Relaxed crystal structures

La2Rh9Ga6 (P6/mmm), relaxed in r2SCAN:
{"group": "P6/mmm", "cell": {"a": 9.805, "c": 3.766}, "sites": [["La", "2c", "1/3", "2/3", 0], ["Ga", "6j", 0.3199, 0, 0], ["Rh", "3g", 0.5, 0, 0.5], ["Rh", "6m", 0.1806, 0.3612, 0.5]]}

LaMgRh3Ga (P-6m2), relaxed in r2SCAN:
{"group": "P-6m2", "cell": {"a": 5.638, "c": 3.912}, "sites": [["La", "1a", 0, 0, 0], ["Ga", "1c", "1/3", "2/3", 0], ["Mg", "1e", "2/3", "1/3", 0], ["Rh", "3k", 0.4968, 0.5032, 0.5]]}
